Relaxed surfaces of Lu5Sc5CdSiO18 (Pc)

Miller indices refer to the conventional cell with roughly a = 10.4 Å, b = 6.0 Å, c = 12.1 Å, beta = 90.3°. A slab's termination, or an adsorbate's site, needn't be the most stable one. Unless it was free, the lattice is the bulk crystal's, which may come from another functional.

A (001) slab (2 Cd, 10 Lu, 36 O, 10 Sc and 2 Si atoms), relaxed in r2SCAN with the first 28 atoms held:
60
Lattice="6.0748 0 0 0 10.343 0 0 0 27.0167" pbc="T T F"
O 2.77 5.39 11.304
Cd 5.093 5.244 11.538
Sc 5.123 8.492 11.548
Sc 5.044 1.689 11.588
Sc 2.013 3.48 11.607
Si 2.095 6.925 11.564
Sc 2.007 10.238 11.579
O 3.009 1.661 11.833
O 0.435 7.068 11.807
O 3.022 8.374 11.804
O 0.067 3.316 11.963
O 2.196 6.702 13.41
O 5.141 1.473 13.621
O 2.202 3.56 13.624
O 5.171 8.576 13.607
O 1.89 10.225 13.606
O 5.015 5.318 13.675
Lu 0.059 3.423 14.342
Sc 0.223 6.837 14.265
Lu 3.062 1.666 14.382
Lu 3.103 8.518 14.405
Lu 0.019 10.238 14.836
Lu 3.149 5.164 14.857
O 0.964 5.225 15.423
O 1.106 1.803 15.547
O 1.119 8.293 15.513
O 4.18 3.286 15.55
O 3.9 10.244 15.564
O 4.098 0.039 7.6
O 0.972 1.759 7.573
O 3.99 3.616 7.634
O 1.016 8.618 7.743
O 1.16 5.384 7.797
Lu 3.027 1.803 8.263
Lu 6.037 3.538 8.3
Lu 6.057 0.106 8.457
Lu 2.993 8.865 8.523
Sc 0.329 6.98 8.668
Lu 2.976 5.031 8.836
O 5.1 5.418 9.443
O 4.926 8.339 9.548
O 2.156 0.08 9.617
O 5.035 1.897 9.603
O 1.975 3.348 9.632
O 2.028 7.165 9.848
O 6.054 10.244 11.416
O 3.858 6.986 15.876
O 6.009 0.008 17.191
Sc 1.375 1.417 17.495
Sc 4.531 3.293 17.504
Si 3.833 6.831 17.515
Sc 0.868 8.514 17.501
Sc 4.034 10.149 17.529
Cd 0.874 5.156 17.586
O 4.441 5.331 17.827
O 3.394 1.77 17.912
O 2.236 6.861 17.991
O 4.81 8.034 18.046
O 0.357 3.094 18.061
O 2.19 9.778 18.12

A (010) slab (4 Cd, 20 Lu, 72 O, 20 Sc and 4 Si atoms), relaxed in r2SCAN with the first 48 atoms held:
120
Lattice="10.343 0 0 -0.1818 11.9727 0 0 0 27.4395" pbc="T T F"
O 5.225 6.59 11.646
Sc 8.401 8.701 11.634
O 1.382 10.774 11.616
O 8.485 10.76 11.586
Sc 1.598 8.742 11.714
Cd 5.153 8.691 11.664
O 5.227 10.828 11.743
O 1.803 6.714 11.789
O 8.293 6.679 11.801
O 3.377 0.731 12.577
O 10.225 4.773 12.572
O 7.162 0.993 12.708
Sc 10.238 2.745 12.69
Sc 3.48 2.774 12.696
Si 6.925 2.731 12.778
O -0.008 0.745 12.857
O 6.702 4.577 12.879
O 3.56 4.791 12.885
O 5.39 2.47 13.452
Lu 5.255 0.037 13.608
O 1.661 2.999 13.691
O 8.374 2.971 13.704
Lu 1.666 5.549 13.745
O 1.57 8.986 13.749
O 8.283 8.957 13.735
Lu 1.575 11.535 13.695
Lu 8.427 11.558 13.654
Lu 8.518 5.572 13.785
Lu 5.164 6.023 13.832
O 5.299 8.457 13.987
O -0.099 6.731 14.582
O 6.611 10.563 14.561
O 3.469 10.778 14.555
O 7.071 6.979 14.731
Si 6.834 8.717 14.662
Sc 10.147 8.732 14.75
Sc 3.389 8.76 14.744
O 3.286 6.717 14.863
O 10.134 10.76 14.868
O 8.384 0.693 15.639
O 1.893 0.727 15.651
Sc 1.689 2.755 15.726
O 5.318 4.842 15.697
O 5.316 0.603 15.794
Cd 5.244 2.705 15.776
Sc 8.492 2.715 15.805
O 1.473 4.788 15.823
O 8.576 4.774 15.854
O 8.232 8.728 7.743
O 1.601 9.062 7.66
O 8.937 3.35 7.778
Lu 1.548 11.24 7.837
O 5.426 8.346 7.922
Lu 8.759 5.402 8.004
Lu 5.029 6.139 7.986
O 3.42 10.812 8.525
O 7.015 6.576 8.617
O 10.197 6.682 8.581
Si 6.95 8.267 8.575
Sc 10.13 8.697 8.558
Sc 3.388 8.828 8.609
O 3.437 6.769 8.935
O -0.082 10.688 8.912
O 1.855 0.823 9.315
O 5.275 4.719 9.472
Sc 8.615 2.721 9.596
O 8.396 0.764 9.717
Cd 5.248 2.644 9.686
Sc 1.661 2.824 9.715
O 1.484 4.741 9.788
O 5.331 0.659 9.903
O 8.582 4.798 9.963
O 6.978 8.82 10.114
Lu 10.295 0.003 10.625
O 3.236 9.123 10.604
Lu 3.393 11.487 10.613
O 0.001 2.39 10.7
Lu -0.035 6.04 10.718
O 10.172 8.373 10.728
O 3.314 3.104 10.761
Lu 3.329 5.486 10.752
Sc 6.799 11.891 10.782
Sc 6.856 5.38 10.977
O 7.058 2.973 11.121
O 6.967 8.959 16.319
Sc 6.765 11.366 16.462
Lu 0.056 0.054 16.722
O 10.263 2.387 16.712
Sc 6.89 5.905 16.657
O -0.09 8.376 16.74
O 3.223 9.09 16.678
Lu 3.238 11.473 16.687
O 3.327 3.137 16.836
Lu 3.484 5.501 16.827
Lu 10.204 5.989 16.815
O 7.069 2.833 17.326
O 5.24 6.645 17.537
O 8.491 10.784 17.476
O 8.305 6.751 17.722
Sc 1.57 8.811 17.724
O 1.393 10.727 17.651
Cd 5.157 8.631 17.753
Sc 8.524 8.707 17.843
O 5.185 10.705 17.967
O 1.764 6.809 18.124
O 3.528 0.783 18.505
O 0.009 4.701 18.528
O 7.106 0.59 18.822
Sc 3.479 2.841 18.831
O 10.288 0.695 18.858
Si 7.041 2.28 18.865
Sc 10.221 2.711 18.881
O 3.51 4.826 18.915
Lu 8.668 11.388 19.436
Lu 5.12 0.152 19.453
O 5.517 2.36 19.517
Lu 1.639 5.254 19.603
O 8.323 2.741 19.696
O 8.846 9.337 19.662
O 1.692 3.075 19.78

A (100) slab (2 Cd, 10 Lu, 36 O, 10 Sc and 2 Si atoms), relaxed in r2SCAN with the first 20 atoms held:
60
Lattice="6.0748 0 0 0 11.9741 0 0 0 23.9594" pbc="T T F"
O 3.053 2.987 10.783
O 1.119 5.264 10.758
O 3.022 8.974 10.783
O 4.956 11.251 10.758
Sc 0.952 3.245 10.897
Sc 5.123 9.232 10.897
Lu 2.972 0.388 10.966
O 0.903 1.187 11.013
Lu 3.103 6.375 10.966
O 5.171 7.174 11.013
Sc 4.067 3.24 12.643
Sc 2.007 9.227 12.643
O 4.185 1.213 12.661
O 0.026 3.59 12.669
O 3.9 5.242 12.71
Lu 0.019 5.971 12.693
O 1.89 7.2 12.661
O 6.049 9.577 12.669
O 2.175 11.229 12.71
Lu 6.055 11.958 12.693
Cd 1.108 3.142 7.599
Cd 4.967 9.129 7.599
O 1.158 1.067 7.739
O 4.916 7.054 7.739
O 3.379 3.485 7.814
O 1.099 5.226 7.756
Lu 3.212 5.738 7.843
O 2.696 9.472 7.814
O 4.976 11.213 7.756
Lu 2.863 11.725 7.843
O 3.847 1.297 9.118
O 2.227 7.284 9.118
Sc 5.85 0.472 9.171
Sc 0.224 6.459 9.171
Si 4.001 3.16 9.305
Si 2.074 9.148 9.305
O 5.642 2.905 9.475
O 0.433 8.892 9.475
O 4.122 4.953 9.605
O 1.953 10.94 9.605
O 0.971 1.252 14.216
O 5.104 7.239 14.216
Sc 1.093 3.292 14.448
Sc 4.982 9.279 14.448
Lu 3.035 0.447 14.543
O 3.123 3.042 14.46
Lu 3.04 6.434 14.543
O 2.952 9.029 14.46
O 1.09 5.328 14.609
O 4.985 11.315 14.609
Lu -0.001 0.598 15.98
Lu 0.001 6.585 15.98
O 0.112 2.877 16.113
O 4.331 5.29 16.113
O 5.962 8.864 16.113
O 1.744 11.277 16.113
Sc 4.257 3.276 16.155
Sc 1.818 9.263 16.155
O 4.035 1.3 16.362
O 2.04 7.287 16.362

A (110) slab (4 Cd, 20 Lu, 72 O, 20 Sc and 4 Si atoms), relaxed in r2SCAN with the first 41 atoms held:
120
Lattice="11.9741 0 0 0.1571 11.9941 0 0 0 24.4073" pbc="T T F"
O 8.532 5.912 9.991
O 4.774 0.996 11.237
O 10.619 5.044 11.166
O 10.909 11.135 11.219
Sc 2.747 1.071 11.33
Lu 11.586 3.006 11.312
O 3 3.189 11.263
O 8.987 3.205 11.289
O 9.223 9.061 11.277
Lu 5.599 3.072 11.425
Si 8.77 4.927 11.352
O 4.917 6.809 11.447
Lu 11.6 8.941 11.357
O 3.236 9.128 11.392
Sc 8.873 11.024 11.397
O 0.745 1.099 11.508
O 7.028 4.78 11.519
O 0.679 6.915 11.497
Cd 2.782 6.94 11.461
Lu 5.613 9 11.458
O 6.843 10.912 11.549
O 0.723 4.191 12.917
O 9.011 5.642 12.858
Sc 11.472 5.915 12.943
O 6.732 1.972 12.995
O 0.836 10.033 12.98
Lu 11.51 0.017 13.115
O 2.974 0.052 13.089
O 8.961 0.082 13.139
Sc 8.734 2.115 13.106
Sc 2.742 4.155 13.132
Lu 5.523 0.042 13.158
O 10.761 2.159 13.217
O 4.8 4.08 13.232
O 6.667 7.891 13.159
Cd 8.769 7.934 13.154
Sc 2.878 9.977 13.15
Sc 5.485 6.141 13.328
O 10.904 7.883 13.276
O 4.894 9.977 13.37
O 3.024 6.082 13.608
O 0.755 1.368 7.682
O 9.286 2.46 7.679
O 6.894 10.677 7.746
Cd 8.801 4.683 7.848
O 0.933 7.212 7.792
O 4.745 1.142 7.927
Sc 8.896 10.806 7.893
O 10.91 11.005 7.946
Sc 2.728 1.285 7.958
Sc 11.306 2.764 7.999
O 6.718 4.56 7.97
O 10.916 4.747 8.019
O 4.914 6.889 8.025
Sc 2.938 7.053 7.973
O 9.259 8.878 7.955
O 3.303 8.997 7.979
Lu 11.554 8.894 8.068
Lu 5.588 9 8.121
Sc 5.392 3.094 8.286
O 3.095 3.186 8.329
Lu 5.993 0.027 9.497
O 2.374 0.077 9.547
Sc 8.714 1.98 9.469
O 2.528 5.691 9.517
Lu 0.125 5.878 9.469
Lu 12.122 11.968 9.515
O 6.662 2.209 9.603
O 0.825 9.787 9.621
Sc 2.876 10.029 9.608
O 8.512 11.963 9.577
O 10.769 1.832 9.689
Si 2.767 4.027 9.732
Lu 6.108 5.958 9.676
O 10.888 7.714 9.654
Sc 8.852 7.908 9.667
O 6.78 8.116 9.693
O 4.917 10.232 9.687
O 1.033 3.764 9.753
O 4.632 4.264 9.807
O 10.799 4.914 14.73
Sc 8.701 4.973 14.699
O 2.555 8.691 14.731
O 4.752 1.301 14.794
Lu 0.21 9.013 14.818
O 10.858 10.756 14.76
O 0.654 0.864 14.899
Sc 2.71 1.087 14.948
O 8.369 2.996 14.929
O 2.353 3.153 14.896
O 6.657 5.282 14.923
O 4.709 7.289 14.933
Sc 8.829 10.925 14.929
O 6.815 11.215 14.938
Lu 5.983 3.076 14.995
Lu 11.952 3.052 14.956
Si 2.752 7.057 14.969
Lu 6.051 9.102 15.024
O 0.962 6.882 15.085
O 8.426 8.881 15.238
O 9.08 6.142 16.2
Lu 11.415 6.074 16.362
O 3.077 6.313 16.429
Lu 11.547 11.931 16.399
Lu 5.36 0.161 16.499
O 10.728 2.093 16.537
Sc 2.693 4.34 16.522
Lu 5.511 6.14 16.51
Si 8.735 7.747 16.461
O 9.287 11.937 16.539
Sc 8.735 1.852 16.608
O 4.713 4.152 16.584
O 0.837 10.21 16.598
O 3.182 0.398 16.69
O 4.979 10.021 16.661
O 6.735 1.81 16.784
O 0.722 4.437 16.792
Cd 2.901 10.159 16.785
O 10.272 8.097 16.921
O 7.164 7.611 16.98
